Relaxed surfaces of Er2Zr3Sn4 (P21/c)

Miller indices refer to the conventional cell with roughly a = 7.9 Å, b = 7.8 Å, c = 7.7 Å, beta = 110.7°. A slab's termination, or an adsorbate's site, needn't be the most stable one. Unless it was free, the lattice is the bulk crystal's, which may come from another functional.

A (100) slab with H added as an adsorbate (8 Er, 1 H, 16 Sn and 12 Zr atoms), relaxed in RPBE with the first 18 atoms held:
37
Lattice="7.7281 0 0 0 7.9104 0 0 0 28.8915" pbc="T T F"
Sn 0.199 0.129 6.397
Sn 4.064 3.826 6.397
Er 1.347 5.138 7.241
Er 5.211 6.727 7.241
Zr 2.554 1.516 7.586
Zr 6.418 2.439 7.586
Sn 6.677 4.984 9.329
Sn 2.812 6.882 9.329
Zr 3.832 3.96 9.513
Zr 7.696 7.906 9.513
Sn 4.89 1.108 9.622
Sn 1.026 2.847 9.622
Zr 1.298 5.343 11.288
Zr 5.162 6.523 11.288
Er 2.568 1.355 11.829
Er 6.432 2.6 11.829
Sn 3.888 4.227 12.58
Sn 0.023 7.638 12.58
Sn 4.914 0.257 13.81
Sn 1.048 3.653 13.805
Er 6.278 5.315 14.545
Er 2.327 6.58 14.532
Zr 7.492 1.37 15.131
Zr 3.633 2.534 15.086
Sn 3.91 5.059 16.625
Zr 1.123 3.935 16.879
Sn 0.047 6.772 16.854
Zr 4.964 7.891 16.899
Sn 2.136 0.992 17.066
Sn 5.981 2.939 17.052
Zr 2.567 6.303 18.823
Zr 6.062 5.452 18.861
Er 7.486 1.237 19.14
Er 3.568 2.859 19.124
H 4.166 4.951 19.618
Sn 4.774 0.048 19.991
Sn 0.798 4.127 19.963

A (100) slab with H added as an adsorbate (8 Er, 1 H, 16 Sn and 12 Zr atoms), relaxed in RPBE with the first 18 atoms held:
37
Lattice="7.7281 0 0 0 7.9104 0 0 0 28.8915" pbc="T T F"
Sn 0.199 0.129 6.397
Sn 4.064 3.826 6.397
Er 1.347 5.138 7.241
Er 5.211 6.727 7.241
Zr 2.554 1.516 7.586
Zr 6.418 2.439 7.586
Sn 6.677 4.984 9.329
Sn 2.812 6.882 9.329
Zr 3.832 3.96 9.513
Zr 7.696 7.906 9.513
Sn 4.89 1.108 9.622
Sn 1.026 2.847 9.622
Zr 1.298 5.343 11.288
Zr 5.162 6.523 11.288
Er 2.568 1.355 11.829
Er 6.432 2.6 11.829
Sn 3.888 4.227 12.58
Sn 0.023 7.638 12.58
Sn 4.897 0.269 13.813
Sn 1.035 3.673 13.81
Er 6.237 5.315 14.561
Er 2.338 6.557 14.566
Zr 7.503 1.363 15.102
Zr 3.623 2.569 15.092
Sn 3.894 5.07 16.75
Sn 0.018 6.79 16.824
Zr 4.947 0 16.889
Zr 1.094 3.946 16.892
Sn 5.981 2.92 17.007
Sn 2.121 1.037 17.057
Zr 2.38 6.425 18.795
Zr 6.169 5.369 18.891
Er 7.464 1.215 19.129
Er 3.653 2.803 19.182
Sn 0.912 4.095 19.976
H 4.932 4.26 19.963
Sn 4.755 7.824 19.968

A (100) slab with N added as an adsorbate (8 Er, 1 N, 16 Sn and 12 Zr atoms), relaxed in RPBE with the first 18 atoms held:
37
Lattice="7.7281 0 0 0 7.9104 0 0 0 28.8915" pbc="T T F"
Sn 0.199 0.129 6.397
Sn 4.064 3.826 6.397
Er 1.347 5.138 7.241
Er 5.211 6.727 7.241
Zr 2.554 1.516 7.586
Zr 6.418 2.439 7.586
Sn 6.677 4.984 9.329
Sn 2.812 6.882 9.329
Zr 3.832 3.96 9.513
Zr 7.696 7.906 9.513
Sn 4.89 1.108 9.622
Sn 1.026 2.847 9.622
Zr 1.298 5.343 11.288
Zr 5.162 6.523 11.288
Er 2.568 1.355 11.829
Er 6.432 2.6 11.829
Sn 3.888 4.227 12.58
Sn 0.023 7.638 12.58
Sn 4.927 0.313 13.81
Sn 1.068 3.675 13.817
Er 6.211 5.278 14.497
Er 2.427 6.536 14.543
Zr 7.522 1.393 15.119
Zr 3.678 2.614 15.151
Sn 0.04 6.742 16.603
Zr 5.035 0.056 16.915
Zr 1.166 3.964 16.937
Sn 3.957 5.133 16.872
Sn 2.146 0.973 16.973
Sn 6.063 3.005 17.068
Zr 2.158 6.429 18.992
Er 3.673 2.646 19.09
Er 7.464 1.097 19.195
Zr 6.71 5.715 19.154
N 0.397 7.02 19.759
Sn 4.643 7.764 20.006
Sn 1.063 3.763 20.073

A (100) slab with N added as an adsorbate (8 Er, 1 N, 16 Sn and 12 Zr atoms), relaxed in RPBE with the first 18 atoms held:
37
Lattice="7.7281 0 0 0 7.9104 0 0 0 28.8915" pbc="T T F"
Sn 0.199 0.129 6.397
Sn 4.064 3.826 6.397
Er 1.347 5.138 7.241
Er 5.211 6.727 7.241
Zr 2.554 1.516 7.586
Zr 6.418 2.439 7.586
Sn 6.677 4.984 9.329
Sn 2.812 6.882 9.329
Zr 3.832 3.96 9.513
Zr 7.696 7.906 9.513
Sn 4.89 1.108 9.622
Sn 1.026 2.847 9.622
Zr 1.298 5.343 11.288
Zr 5.162 6.523 11.288
Er 2.568 1.355 11.829
Er 6.432 2.6 11.829
Sn 3.888 4.227 12.58
Sn 0.023 7.638 12.58
Sn 4.918 0.273 13.82
Sn 1.028 3.667 13.818
Er 2.406 6.502 14.53
Er 6.205 5.283 14.599
Zr 7.465 1.372 15.114
Zr 3.7 2.632 15.067
Sn 2.168 1.007 16.811
Sn 0.102 6.77 16.751
Zr 1.084 3.881 16.924
Sn 3.861 5.057 16.879
Zr 4.973 7.85 16.955
Sn 5.922 2.863 17.114
Zr 6.38 5.322 18.76
Zr 2.372 6.76 19.067
Er 7.65 1.267 19.226
Er 3.279 2.066 19.536
N 1.806 0.507 19.961
Sn 1.024 4.184 20.009
Sn 5.139 7.566 20.069

A (100) slab (8 Er, 16 Sn and 12 Zr atoms), relaxed in RPBE with the first 18 atoms held:
36
Lattice="7.7281 0 0 0 7.9104 0 0 0 28.8915" pbc="T T F"
Sn 0.199 0.129 6.397
Sn 4.064 3.826 6.397
Er 1.347 5.138 7.241
Er 5.211 6.727 7.241
Zr 2.554 1.516 7.586
Zr 6.418 2.439 7.586
Sn 6.677 4.984 9.329
Sn 2.812 6.882 9.329
Zr 3.832 3.96 9.513
Zr 7.696 7.906 9.513
Sn 4.89 1.108 9.622
Sn 1.026 2.847 9.622
Zr 1.298 5.343 11.288
Zr 5.162 6.523 11.288
Er 2.568 1.355 11.829
Er 6.432 2.6 11.829
Sn 3.888 4.227 12.58
Sn 0.023 7.638 12.58
Sn 4.904 0.272 13.811
Sn 1.04 3.683 13.811
Er 6.223 5.308 14.564
Er 2.361 6.557 14.564
Zr 7.493 1.387 15.103
Zr 3.628 2.567 15.103
Sn 3.901 5.062 16.769
Sn 0.038 6.803 16.769
Zr 4.958 0.005 16.878
Zr 1.093 3.95 16.879
Sn 2.113 1.029 17.064
Sn 5.976 2.925 17.063
Zr 6.236 5.475 18.806
Zr 2.372 6.39 18.806
Er 7.441 1.178 19.152
Er 3.577 2.776 19.152
Sn 0.86 4.084 19.995
Sn 4.724 7.78 19.996

A (100) slab (4 Er, 8 Sn and 6 Zr atoms), relaxed in RPBE:
18
Lattice="7.7281 0 0 0 7.9104 0 0 0 21.4685" pbc="T T F"
Sn 0.2 0.14 7.641
Sn 4.064 3.816 7.641
Er 1.335 5.132 8.47
Er 5.199 6.733 8.47
Zr 2.548 1.524 8.872
Zr 6.412 2.431 8.872
Sn 6.696 5.009 10.558
Sn 2.832 6.856 10.558
Zr 0 0 10.734
Zr 3.864 3.955 10.734
Sn 4.896 1.054 10.911
Sn 1.032 2.901 10.911
Zr 1.316 5.479 12.596
Zr 5.18 6.386 12.596
Er 2.529 1.177 12.999
Er 6.393 2.778 12.999
Sn 3.664 4.095 13.828
Sn 7.528 7.771 13.828

A (100) slab with H added as an adsorbate (4 Er, 1 H, 8 Sn and 6 Zr atoms), relaxed in RPBE with the first 10 atoms held:
19
Lattice="7.7281 0 0 0 7.9104 0 0 0 21.4685" pbc="T T F"
Sn 0.2 0.14 6.391
Sn 4.064 3.816 6.391
Er 1.335 5.132 7.22
Er 5.199 6.733 7.22
Zr 2.548 1.524 7.622
Zr 6.412 2.431 7.622
Sn 6.696 5.009 9.308
Sn 2.832 6.856 9.308
Zr 0 0 9.484
Zr 3.864 3.955 9.484
Sn 1.041 2.893 9.625
Sn 4.912 1.069 9.658
Zr 5.169 6.42 11.328
Zr 1.27 5.397 11.413
Er 2.557 1.176 11.722
Er 6.485 2.831 11.787
Sn 3.719 4.097 12.544
H 0.128 4.224 12.543
Sn 7.546 7.821 12.538

A (100) slab with H added as an adsorbate (4 Er, 1 H, 8 Sn and 6 Zr atoms), relaxed in RPBE with the first 10 atoms held:
19
Lattice="7.7281 0 0 0 7.9104 0 0 0 21.4685" pbc="T T F"
Sn 0.2 0.14 6.391
Sn 4.064 3.816 6.391
Er 1.335 5.132 7.22
Er 5.199 6.733 7.22
Zr 2.548 1.524 7.622
Zr 6.412 2.431 7.622
Sn 6.696 5.009 9.308
Sn 2.832 6.856 9.308
Zr 0 0 9.484
Zr 3.864 3.955 9.484
Sn 4.914 1.044 9.675
Sn 1.034 2.906 9.662
Zr 1.177 5.486 11.403
Zr 5.319 6.334 11.404
Er 2.572 1.205 11.745
Er 6.38 2.885 11.752
H 7.007 4.976 12.232
Sn 7.567 0.056 12.557
Sn 3.592 4.131 12.555

A (100) slab with OH added as an adsorbate (4 Er, 1 H, 1 O, 8 Sn and 6 Zr atoms), relaxed in RPBE with the first 10 atoms held:
20
Lattice="7.7281 0 0 0 7.9104 0 0 0 21.4685" pbc="T T F"
Sn 0.2 0.14 6.391
Sn 4.064 3.816 6.391
Er 1.335 5.132 7.22
Er 5.199 6.733 7.22
Zr 2.548 1.524 7.622
Zr 6.412 2.431 7.622
Sn 6.696 5.009 9.308
Sn 2.832 6.856 9.308
Zr 0 0 9.484
Zr 3.864 3.955 9.484
Sn 4.909 1.057 9.618
Sn 1.048 2.882 9.659
Zr 1.272 5.424 11.321
Zr 5.158 6.491 11.449
Er 6.427 2.808 11.713
Er 2.666 1.117 11.81
Sn 3.675 4.035 12.526
Sn 7.641 7.775 12.537
O 3.954 7.616 12.881
H 3.707 7.134 13.688

A (100) slab with N added as an adsorbate (4 Er, 1 N, 8 Sn and 6 Zr atoms), relaxed in RPBE with the first 10 atoms held:
19
Lattice="7.7281 0 0 0 7.9104 0 0 0 21.4685" pbc="T T F"
Sn 0.2 0.14 6.391
Sn 4.064 3.816 6.391
Er 1.335 5.132 7.22
Er 5.199 6.733 7.22
Zr 2.548 1.524 7.622
Zr 6.412 2.431 7.622
Sn 6.696 5.009 9.308
Sn 2.832 6.856 9.308
Zr 0 0 9.484
Zr 3.864 3.955 9.484
Sn 4.893 1.044 9.612
Sn 1.062 2.913 9.657
Zr 4.935 6.375 11.525
Er 6.473 2.695 11.707
Zr 1.721 5.68 11.702
Er 2.486 1.052 11.825
N 3.175 6.954 12.337
Sn 3.827 3.73 12.634
Sn 7.39 7.761 12.57

A (100) slab with N added as an adsorbate (4 Er, 1 N, 8 Sn and 6 Zr atoms), relaxed in RPBE with the first 10 atoms held:
19
Lattice="7.7281 0 0 0 7.9104 0 0 0 21.4685" pbc="T T F"
Sn 0.2 0.14 6.391
Sn 4.064 3.816 6.391
Er 1.335 5.132 7.22
Er 5.199 6.733 7.22
Zr 2.548 1.524 7.622
Zr 6.412 2.431 7.622
Sn 6.696 5.009 9.308
Sn 2.832 6.856 9.308
Zr 0 0 9.484
Zr 3.864 3.955 9.484
Sn 4.891 1.069 9.476
Sn 0.989 2.863 9.672
Zr 1.405 5.348 11.275
Zr 5.15 6.734 11.571
Er 2.686 1.256 11.821
Er 6.032 2.04 12.173
N 4.568 0.455 12.524
Sn 3.769 4.176 12.553
Sn 0.166 7.55 12.618

A (100) slab (4 Er, 8 Sn and 6 Zr atoms), relaxed in RPBE with the first 10 atoms held:
18
Lattice="7.7281 0 0 0 7.9104 0 0 0 21.4685" pbc="T T F"
Sn 0.2 0.14 6.391
Sn 4.064 3.816 6.391
Er 1.335 5.132 7.22
Er 5.199 6.733 7.22
Zr 2.548 1.524 7.622
Zr 6.412 2.431 7.622
Sn 6.696 5.009 9.308
Sn 2.832 6.856 9.308
Zr 0 0 9.484
Zr 3.864 3.955 9.484
Sn 4.894 1.053 9.659
Sn 1.031 2.901 9.66
Zr 1.322 5.471 11.348
Zr 5.183 6.391 11.348
Er 2.535 1.187 11.751
Er 6.401 2.761 11.751
Sn 3.68 4.1 12.583
Sn 7.542 7.758 12.584

A (100) slab with F added as an adsorbate (8 Er, 1 F, 16 Sn and 12 Zr atoms), relaxed in r2SCAN with the first 18 atoms held:
37
Lattice="7.6302 0 0 0 7.8319 0 0 0 28.7542" pbc="T T F"
Sn 0.176 0.126 6.419
Sn 3.991 3.79 6.419
Er 1.337 5.122 7.241
Er 5.152 6.626 7.241
Zr 2.516 1.485 7.569
Zr 6.331 2.431 7.569
Sn 6.611 4.935 9.308
Sn 2.795 6.813 9.308
Zr 3.797 3.918 9.494
Zr 7.612 7.829 9.494
Sn 4.832 1.09 9.577
Sn 1.017 2.826 9.577
Zr 1.295 5.281 11.242
Zr 5.11 6.467 11.242
Er 2.537 1.36 11.766
Er 6.352 2.556 11.766
Sn 3.86 4.189 12.525
Sn 0.045 7.559 12.525
Sn 4.822 0.276 13.73
Sn 1.011 3.639 13.735
Er 6.135 5.271 14.502
Er 2.346 6.463 14.487
Zr 7.38 1.358 15.005
Zr 3.61 2.581 15.009
Sn 3.831 5.023 16.734
Sn 0.042 6.723 16.674
Zr 4.896 0.007 16.784
Zr 1.072 3.904 16.776
Sn 2.091 1.016 16.867
Sn 5.909 2.88 16.953
Zr 6.142 5.346 18.681
Zr 2.317 6.471 18.814
Er 3.566 2.709 18.982
Er 7.485 1.163 19.076
Sn 0.913 4.017 19.805
Sn 4.796 7.712 19.812
F 1.147 7.676 20.118
